Relaxed structures from a DFT study of Si on Nb's site paired with one Nb vacancy in NbSi2 (P6222)

They can include metastable forms and reference structures, such as a clean host or a free molecule. Learned potentials proposed many of the starting structures, and made any amorphous part.

A periodic cell (Nb52Si109), relaxed in r2SCAN:
161
Lattice="0 0 13.1637 14.3827 0 0 7.1914 12.4558 0" pbc="T T T"
Si 6.006 0.63 1.078
Si 1.029 0.698 1.074
Si 10.761 0.668 1.097
Nb 8.418 2.089 1.103
Si 4.201 2.447 1.123
Si 15.525 3.397 1.052
Si 10.943 3.461 1.084
Si 6.29 3.634 1.098
Si 13.141 4.713 1.103
Si 3.543 4.896 1.12
Si 8.449 4.852 1.088
Nb 10.819 6.223 1.095
Nb 15.603 6.197 1.091
Nb 6.025 6.254 1.097
Si 13.242 7.623 1.101
Si 8.461 7.664 1.094
Si 18.049 7.654 1.092
Si 5.942 8.997 1.104
Si 10.722 8.985 1.101
Si 15.516 8.956 1.096
Nb 8.365 10.398 1.094
Nb 13.156 10.407 1.094
Nb 17.968 10.377 1.093
Si 10.748 11.85 1.108
Si 15.66 11.816 1.101
Si 20.45 11.9 1.115
Si 14.283 1.408 3.223
Si 2.422 2.711 3.245
Si 12.074 2.703 3.213
Nb 2.352 0.006 3.321
Nb 7.169 0.009 3.291
Si 4.73 1.323 3.296
Si 9.602 1.31 3.291
Si 7.232 2.82 3.312
Nb 4.83 4.114 3.254
Nb 9.626 4.13 3.284
Nb 14.421 4.127 3.304
Si 16.803 5.441 3.291
Si 7.226 5.46 3.284
Si 12.01 5.453 3.292
Si 4.799 6.989 3.287
Si 9.6 6.983 3.295
Si 14.384 6.97 3.287
Nb 7.193 8.298 3.289
Nb 11.985 8.303 3.288
Nb 16.778 8.294 3.283
Si 9.579 9.623 3.295
Si 14.375 9.624 3.287
Si 19.171 9.623 3.291
Si 7.169 11.129 3.293
Si 11.954 11.139 3.288
Si 16.766 11.137 3.29
Nb 19.15 12.438 3.324
Si 3.623 0.651 5.503
Si 8.443 0.658 5.484
Si 13.243 0.656 5.478
Nb 5.991 2.075 5.479
Nb 10.785 2.076 5.485
Nb 15.57 2.068 5.486
Si 3.531 3.488 5.46
Si 8.348 3.495 5.485
Si 13.116 3.482 5.467
Si 6.051 4.803 5.474
Si 10.859 4.796 5.484
Si 15.643 4.791 5.484
Nb 3.593 6.226 5.479
Nb 8.393 6.224 5.484
Nb 13.19 6.221 5.485
Si 5.933 7.642 5.483
Si 10.731 7.645 5.484
Si 15.526 7.643 5.482
Si 8.442 8.96 5.487
Si 13.24 8.957 5.484
Si 18.029 8.956 5.485
Nb 10.78 10.381 5.487
Nb 15.569 10.379 5.484
Nb 20.367 10.373 5.491
Si 8.31 11.801 5.487
Si 13.113 11.803 5.486
Si 17.909 11.796 5.495
Si 1.124 0.66 7.679
Si 5.925 0.664 7.68
Si 10.724 0.659 7.679
Nb 3.595 2.077 7.673
Nb 8.382 2.077 7.681
Nb 13.176 2.074 7.673
Si 6.049 3.494 7.676
Si 10.848 3.486 7.682
Si 15.632 3.487 7.673
Si 3.536 4.8 7.671
Si 8.327 4.808 7.675
Si 13.125 4.798 7.669
Nb 5.991 6.224 7.676
Nb 10.785 6.226 7.678
Nb 15.579 6.224 7.673
Si 8.446 7.645 7.678
Si 13.236 7.641 7.681
Si 18.034 7.642 7.677
Si 5.926 8.958 7.681
Si 10.725 8.961 7.681
Si 15.519 8.96 7.679
Nb 8.382 10.378 7.68
Nb 13.178 10.379 7.681
Nb 17.97 10.377 7.68
Si 10.839 11.801 7.675
Si 15.635 11.799 7.679
Si 20.423 11.804 7.675
Si 2.38 2.828 9.833
Nb 7.179 0.001 9.873
Si 4.786 1.316 9.883
Si 9.582 1.315 9.867
Si 14.353 1.303 9.865
Si 7.177 2.834 9.881
Si 11.99 2.842 9.875
Nb 4.794 4.156 9.874
Nb 9.586 4.151 9.866
Nb 14.375 4.152 9.867
Si 7.199 5.475 9.866
Si 11.993 5.457 9.875
Si 16.783 5.458 9.871
Si 4.793 6.986 9.869
Si 9.59 6.995 9.867
Si 14.375 6.978 9.874
Nb 7.187 8.314 9.872
Nb 11.985 8.307 9.876
Nb 16.776 8.295 9.874
Si 9.587 9.63 9.875
Si 14.379 9.622 9.875
Si 19.173 9.627 9.874
Si 7.171 11.149 9.876
Si 16.767 11.137 9.877
Si 11.969 11.153 9.876
Nb 19.166 12.45 9.874
Nb 9.577 12.454 9.859
Nb 10.77 2.072 12.038
Nb 15.569 2.073 11.988
Si 6.062 4.853 12.046
Si 8.44 0.66 12.073
Si 3.556 0.758 12.1
Si 13.171 0.794 12.142
Nb 5.96 2.121 12.108
Si 3.511 3.429 12.066
Si 13.172 3.36 12.141
Si 8.344 3.508 12.068
Si 10.844 4.811 12.056
Si 15.622 4.79 12.064
Nb 3.6 6.216 12.064
Nb 8.399 6.247 12.059
Nb 13.19 6.21 12.076
Si 15.524 7.638 12.067
Si 5.93 7.669 12.066
Si 10.73 7.66 12.065
Si 8.441 8.978 12.061
Si 13.232 8.954 12.072
Si 18.027 8.962 12.065
Nb 10.773 10.407 12.077
Nb 15.564 10.381 12.074
Nb 20.351 10.407 12.077
Si 8.318 11.812 12.057
Si 13.107 11.825 12.056
Si 17.913 11.807 12.072

A periodic cell (Nb52Si109), relaxed in r2SCAN:
161
Lattice="0 0 13.1637 14.3827 0 0 7.1914 12.4558 0" pbc="T T T"
Si 15.434 3.536 1.049
Si 0.722 0.594 1.068
Si 5.917 0.724 1.076
Si 10.722 0.665 1.102
Si 2.827 1.724 1.086
Nb 8.389 2.085 1.105
Si 6.054 3.502 1.097
Si 10.912 3.459 1.085
Si 13.09 4.732 1.119
Si 3.567 4.764 1.121
Si 8.336 4.803 1.09
Nb 5.996 6.236 1.095
Nb 10.789 6.218 1.096
Nb 15.601 6.211 1.089
Si 8.436 7.648 1.097
Si 13.234 7.63 1.102
Si 18.024 7.627 1.103
Si 5.917 8.971 1.099
Si 10.699 8.966 1.095
Si 15.505 8.961 1.097
Nb 8.341 10.389 1.096
Nb 13.154 10.414 1.097
Nb 17.934 10.364 1.094
Si 10.804 11.746 1.108
Si 15.622 11.819 1.092
Si 20.301 11.777 1.117
Nb 2.332 0.074 3.228
Si 14.233 1.442 3.243
Si 4.752 1.458 3.248
Si 12.05 2.719 3.212
Nb 7.151 0.029 3.277
Si 9.581 1.323 3.291
Si 2.454 2.847 3.281
Si 7.186 2.847 3.291
Nb 9.605 4.141 3.279
Nb 4.813 4.171 3.329
Nb 14.4 4.153 3.318
Si 7.205 5.471 3.284
Si 11.987 5.47 3.301
Si 16.79 5.484 3.288
Si 4.789 6.991 3.292
Si 9.583 6.989 3.293
Si 14.372 6.983 3.287
Nb 7.182 8.311 3.29
Nb 11.971 8.319 3.284
Nb 16.764 8.311 3.288
Si 9.57 9.632 3.289
Si 14.363 9.637 3.29
Si 19.155 9.625 3.295
Si 7.148 11.142 3.293
Si 16.744 11.148 3.287
Si 11.942 11.184 3.295
Nb 19.124 12.441 3.334
Si 3.639 0.671 5.455
Si 8.429 0.663 5.476
Si 13.234 0.662 5.481
Nb 5.99 2.085 5.49
Nb 10.774 2.082 5.485
Nb 15.569 2.081 5.47
Si 3.544 3.506 5.505
Si 8.337 3.501 5.48
Si 13.102 3.492 5.476
Si 6.056 4.822 5.492
Si 10.844 4.802 5.484
Si 15.637 4.807 5.492
Nb 8.39 6.234 5.485
Nb 13.177 6.23 5.488
Nb 17.969 6.238 5.491
Si 5.926 7.653 5.486
Si 10.723 7.655 5.483
Si 15.512 7.651 5.486
Si 8.436 8.971 5.485
Si 13.226 8.966 5.481
Si 18.021 8.964 5.488
Nb 10.772 10.396 5.477
Nb 15.559 10.384 5.485
Nb 20.366 10.381 5.49
Si 8.319 11.823 5.466
Si 13.107 11.817 5.48
Si 17.894 11.801 5.495
Si 1.125 0.67 7.68
Si 5.922 0.666 7.674
Si 10.723 0.663 7.679
Nb 3.583 2.079 7.675
Nb 8.385 2.08 7.677
Nb 13.179 2.078 7.68
Si 6.05 3.501 7.675
Si 10.848 3.491 7.684
Si 15.629 3.488 7.681
Si 3.527 4.809 7.677
Si 8.327 4.815 7.675
Si 13.124 4.804 7.677
Nb 5.988 6.235 7.68
Nb 10.782 6.233 7.679
Nb 15.574 6.231 7.682
Si 13.231 7.648 7.682
Si 8.443 7.655 7.678
Si 18.029 7.651 7.683
Si 5.923 8.967 7.682
Si 10.721 8.972 7.676
Si 15.514 8.965 7.68
Nb 8.379 10.39 7.675
Nb 13.174 10.387 7.675
Nb 17.966 10.383 7.681
Si 10.831 11.812 7.669
Si 15.635 11.804 7.675
Si 20.422 11.811 7.675
Si 4.801 1.33 9.843
Nb 2.39 0.009 9.874
Nb 7.182 0.002 9.862
Si 9.585 1.319 9.866
Si 14.364 1.305 9.887
Si 2.397 2.846 9.876
Si 7.192 2.845 9.861
Si 11.989 2.843 9.879
Nb 4.797 4.163 9.862
Nb 9.587 4.157 9.867
Nb 14.378 4.153 9.881
Si 7.193 5.476 9.871
Si 11.989 5.457 9.88
Si 16.787 5.463 9.877
Si 4.785 6.985 9.877
Si 9.582 6.994 9.868
Si 14.369 6.978 9.879
Nb 7.18 8.313 9.872
Nb 11.977 8.309 9.877
Nb 16.769 8.297 9.874
Si 9.58 9.631 9.87
Si 14.372 9.62 9.87
Si 19.164 9.625 9.872
Si 16.765 11.14 9.875
Si 7.166 11.15 9.872
Si 11.97 11.156 9.869
Nb 19.167 12.454 9.874
Nb 6.002 2.089 12.028
Nb 10.774 2.068 12.044
Si 8.314 11.772 12.043
Si 3.675 0.735 12.075
Si 8.434 0.664 12.068
Nb 1.211 2.05 12.07
Si 3.63 3.402 12.099
Si 8.341 3.497 12.07
Si 6.059 4.812 12.064
Si 10.831 4.81 12.062
Si 15.643 4.789 12.054
Nb 3.604 6.201 12.082
Nb 8.391 6.239 12.065
Nb 13.189 6.203 12.081
Si 15.522 7.639 12.066
Si 5.926 7.655 12.067
Si 10.724 7.652 12.063
Si 8.434 8.97 12.059
Si 13.229 8.954 12.073
Si 18.021 8.951 12.067
Nb 10.774 10.403 12.066
Nb 15.563 10.374 12.068
Nb 20.343 10.392 12.067
Si 13.135 11.805 12.058
Si 17.9 11.8 12.068
Si 13.162 0.774 12.152
Si 13.172 3.356 12.151

A periodic cell (Nb52Si109), relaxed in r2SCAN:
161
Lattice="0 0 13.1637 14.3827 0 0 7.1914 12.4558 0" pbc="T T T"
Si 1.049 0.634 1.018
Si 10.867 3.462 1.047
Si 15.595 3.518 1.027
Nb 15.551 6.231 1.036
Si 5.921 0.645 1.086
Si 10.73 0.653 1.079
Nb 3.598 2.063 1.056
Nb 8.371 2.063 1.083
Si 6.042 3.486 1.087
Si 13.089 4.723 1.086
Si 3.525 4.758 1.056
Si 8.336 4.792 1.069
Nb 5.983 6.219 1.077
Nb 10.779 6.2 1.076
Si 8.442 7.643 1.077
Si 13.225 7.618 1.092
Si 18.043 7.672 1.061
Si 10.716 8.947 1.078
Si 15.506 8.949 1.076
Si 5.933 8.98 1.083
Nb 8.369 10.379 1.067
Nb 13.173 10.366 1.082
Nb 17.967 10.376 1.076
Si 10.83 11.786 1.059
Si 15.639 11.793 1.081
Si 20.431 11.87 1.095
Si 2.043 2.418 3.048
Si 12.037 2.678 3.106
Si 16.962 5.793 3.067
Si 14.245 1.373 3.235
Nb 9.565 12.396 3.226
Si 4.756 1.309 3.282
Si 9.573 1.298 3.264
Si 7.171 2.817 3.266
Nb 4.788 4.149 3.271
Nb 9.582 4.122 3.257
Nb 14.344 4.123 3.281
Si 7.194 5.449 3.258
Si 11.963 5.465 3.276
Si 4.832 7.013 3.278
Si 9.575 6.975 3.272
Si 14.37 6.956 3.281
Nb 7.187 8.294 3.273
Nb 11.969 8.297 3.274
Nb 16.779 8.338 3.27
Si 9.574 9.604 3.273
Si 14.367 9.608 3.275
Si 19.176 9.635 3.273
Si 7.172 11.088 3.272
Si 11.969 11.13 3.273
Si 16.767 11.137 3.272
Nb 14.365 12.433 3.271
Nb 19.162 12.445 3.308
Si 16.624 4.121 4.535
Si 12.848 3.442 5.316
Si 8.301 11.873 5.443
Si 3.604 0.646 5.471
Si 8.431 0.634 5.468
Si 13.295 0.655 5.504
Nb 6.026 2.041 5.472
Nb 10.736 2.064 5.459
Si 8.338 3.473 5.463
Si 6.103 4.829 5.459
Si 10.784 4.812 5.471
Nb 3.632 6.22 5.492
Nb 8.383 6.222 5.468
Nb 13.119 6.242 5.488
Si 10.71 7.645 5.473
Si 15.525 7.581 5.466
Si 5.936 7.653 5.48
Si 13.235 8.946 5.466
Si 18.032 8.948 5.48
Si 8.437 8.978 5.465
Nb 10.782 10.363 5.471
Nb 15.569 10.36 5.472
Nb 20.372 10.389 5.481
Si 13.095 11.784 5.466
Si 17.92 11.797 5.487
Si 3.982 3.509 5.763
Si 14.844 4.399 5.924
Si 1.19 0.76 7.589
Si 5.931 0.628 7.664
Si 10.736 0.658 7.665
Nb 3.607 2.027 7.744
Nb 8.382 2.065 7.665
Nb 13.199 2.118 7.655
Si 6.078 3.484 7.694
Si 10.826 3.472 7.664
Si 3.498 4.84 7.722
Si 8.327 4.809 7.665
Si 13.038 4.83 7.747
Nb 5.989 6.229 7.67
Nb 10.763 6.223 7.67
Nb 15.558 6.207 7.686
Si 13.235 7.649 7.674
Si 18.036 7.646 7.673
Si 8.436 7.657 7.66
Si 15.512 8.934 7.656
Si 5.931 8.967 7.673
Si 10.722 8.958 7.667
Nb 8.384 10.4 7.651
Nb 13.181 10.365 7.659
Nb 17.969 10.37 7.665
Si 10.843 11.783 7.657
Si 15.637 11.783 7.665
Si 20.413 11.813 7.671
Si 15.656 3.282 7.791
Si 9.575 9.622 9.849
Nb 9.581 12.441 9.849
Si 4.805 1.286 9.878
Si 9.582 1.302 9.852
Si 14.368 1.288 9.857
Si 2.424 2.817 9.918
Si 7.191 2.813 9.87
Si 11.995 2.829 9.861
Nb 4.794 4.144 9.866
Nb 9.575 4.138 9.854
Nb 14.365 4.149 9.879
Si 7.188 5.459 9.861
Si 11.956 5.466 9.894
Si 16.755 5.46 9.882
Si 4.791 6.988 9.865
Si 9.57 6.986 9.86
Si 14.364 6.967 9.863
Nb 7.18 8.31 9.856
Nb 11.974 8.29 9.864
Nb 16.768 8.289 9.854
Si 14.374 9.608 9.857
Si 19.172 9.626 9.861
Si 11.98 11.121 9.855
Si 16.774 11.13 9.861
Si 7.179 11.159 9.854
Nb 14.379 12.438 9.86
Nb 19.171 12.453 9.863
Si 3.637 0.637 12.046
Nb 1.2 2.071 12.032
Nb 10.765 2.061 12.022
Si 10.824 4.793 12.045
Si 15.635 4.797 12.035
Si 10.719 7.632 12.049
Si 15.512 7.646 12.041
Si 8.436 8.956 12.042
Si 18.02 8.969 12.041
Nb 10.781 10.359 12.047
Si 8.335 11.785 12.032
Si 8.439 0.645 12.057
Si 13.181 0.791 12.121
Nb 5.985 2.066 12.059
Si 13.167 3.342 12.131
Si 3.538 3.483 12.051
Si 8.326 3.483 12.053
Si 6.049 4.803 12.053
Nb 3.593 6.225 12.059
Nb 8.378 6.224 12.053
Nb 13.183 6.195 12.069
Si 5.928 7.657 12.055
Si 13.235 8.937 12.056
Nb 15.568 10.369 12.053
Nb 20.358 10.397 12.056
Si 13.117 11.783 12.053
Si 17.915 11.8 12.056

A periodic cell (Nb52Si109), relaxed in r2SCAN:
161
Lattice="0 0 13.1637 14.3827 0 0 7.1914 12.4558 0" pbc="T T T"
Nb 0.293 0.17 1.096
Si 6.034 0.607 1.078
Si 10.698 0.686 1.103
Si 2.469 1.424 1.096
Nb 8.422 2.086 1.103
Si 4.398 2.539 1.096
Si 15.305 3.403 1.067
Si 10.921 3.465 1.09
Si 6.396 3.692 1.096
Si 13.11 4.765 1.12
Si 3.543 4.922 1.113
Si 8.488 4.9 1.096
Nb 6.018 6.25 1.088
Nb 10.809 6.24 1.096
Nb 15.581 6.209 1.096
Si 13.219 7.631 1.096
Si 18.036 7.621 1.091
Si 8.462 7.725 1.101
Si 5.944 8.921 1.088
Si 15.471 8.932 1.096
Si 10.682 8.97 1.071
Nb 17.818 10.286 1.096
Nb 13.169 10.388 1.095
Si 19.873 11.473 1.096
Si 10.601 11.553 1.124
Si 15.618 11.808 1.1
Si 12.05 2.753 3.24
Nb 4.823 4.111 3.238
Si 9.528 9.701 3.221
Si 7.31 10.941 3.183
Nb 2.369 0.024 3.321
Nb 7.183 0.008 3.307
Nb 11.984 0.03 3.3
Si 4.755 1.328 3.3
Si 9.598 1.315 3.308
Si 14.264 1.536 3.275
Si 2.406 2.804 3.286
Si 7.238 2.811 3.32
Nb 9.623 4.138 3.294
Nb 14.389 4.194 3.338
Si 7.224 5.465 3.283
Si 11.986 5.477 3.313
Si 16.785 5.457 3.291
Si 4.788 6.98 3.283
Si 9.595 6.987 3.303
Si 14.37 6.995 3.29
Nb 7.185 8.283 3.309
Nb 11.97 8.322 3.283
Nb 16.77 8.288 3.294
Si 14.371 9.632 3.294
Si 19.171 9.605 3.282
Si 11.957 11.159 3.276
Si 16.765 11.156 3.305
Si 3.634 0.646 5.505
Si 8.449 0.658 5.497
Si 13.264 0.657 5.475
Nb 1.202 2.08 5.495
Nb 6.001 2.073 5.485
Nb 10.793 2.072 5.49
Si 3.552 3.498 5.483
Si 8.35 3.498 5.492
Si 13.112 3.505 5.493
Si 6.051 4.802 5.476
Si 10.852 4.801 5.494
Si 15.652 4.804 5.503
Nb 3.595 6.229 5.481
Nb 8.393 6.221 5.488
Nb 13.186 6.23 5.493
Si 5.935 7.649 5.483
Si 15.526 7.647 5.488
Si 10.729 7.653 5.483
Si 8.462 8.956 5.479
Si 13.233 8.963 5.479
Si 18.029 8.963 5.483
Nb 10.789 10.375 5.482
Nb 15.575 10.384 5.485
Nb 20.374 10.388 5.464
Si 8.308 11.803 5.472
Si 13.117 11.8 5.488
Si 17.922 11.803 5.497
Si 1.133 0.653 7.678
Si 5.93 0.658 7.681
Si 10.738 0.663 7.689
Nb 3.597 2.076 7.678
Nb 8.389 2.077 7.685
Nb 13.186 2.073 7.684
Si 6.055 3.495 7.677
Si 10.852 3.489 7.689
Si 15.634 3.489 7.684
Si 3.536 4.805 7.674
Si 8.331 4.809 7.677
Si 13.129 4.806 7.68
Nb 5.994 6.226 7.67
Nb 10.787 6.228 7.677
Nb 15.581 6.231 7.678
Si 13.244 7.646 7.677
Si 18.042 7.649 7.673
Si 8.448 7.653 7.666
Si 5.944 8.967 7.666
Si 10.728 8.966 7.675
Si 15.525 8.963 7.677
Nb 8.389 10.382 7.672
Nb 13.188 10.377 7.676
Nb 17.984 10.383 7.677
Si 10.839 11.794 7.671
Si 15.646 11.799 7.682
Si 20.436 11.798 7.678
Si 2.377 2.823 9.85
Nb 2.402 0 9.86
Si 4.806 1.326 9.872
Si 9.592 1.314 9.871
Si 14.376 1.292 9.883
Si 7.185 2.839 9.878
Si 11.987 2.85 9.876
Nb 4.797 4.16 9.87
Nb 9.585 4.157 9.867
Nb 14.38 4.155 9.873
Si 7.205 5.481 9.863
Si 11.993 5.463 9.872
Si 16.778 5.458 9.867
Si 4.795 6.987 9.858
Si 9.584 6.997 9.861
Si 14.379 6.978 9.876
Nb 7.191 8.31 9.864
Nb 11.989 8.303 9.862
Nb 16.781 8.295 9.87
Si 9.592 9.601 9.862
Si 14.386 9.621 9.867
Si 19.183 9.619 9.858
Si 16.777 11.13 9.872
Si 7.202 11.157 9.88
Si 11.987 11.152 9.852
Nb 19.184 12.449 9.891
Nb 14.383 12.454 9.874
Nb 1.206 2.039 12.034
Nb 10.767 2.08 12.046
Si 6.054 4.862 12.035
Nb 3.599 6.215 12.048
Si 10.737 7.641 12.042
Si 5.938 7.653 12.047
Si 18.044 8.941 12.05
Nb 10.827 10.363 12.017
Si 3.632 0.681 12.07
Si 8.44 0.656 12.072
Nb 5.972 2.12 12.117
Si 13.166 3.4 12.134
Si 3.528 3.453 12.055
Si 8.345 3.522 12.072
Si 10.849 4.815 12.052
Si 15.643 4.774 12.079
Nb 13.193 6.204 12.072
Nb 8.396 6.264 12.06
Si 15.527 7.628 12.061
Si 13.244 8.947 12.065
Si 8.41 9.058 12.115
Nb 6.019 10.362 12.055
Nb 15.563 10.378 12.061
Si 8.463 11.585 12.081
Si 13.119 11.807 12.064
Si 17.905 11.799 12.073
Si 13.131 0.859 12.171
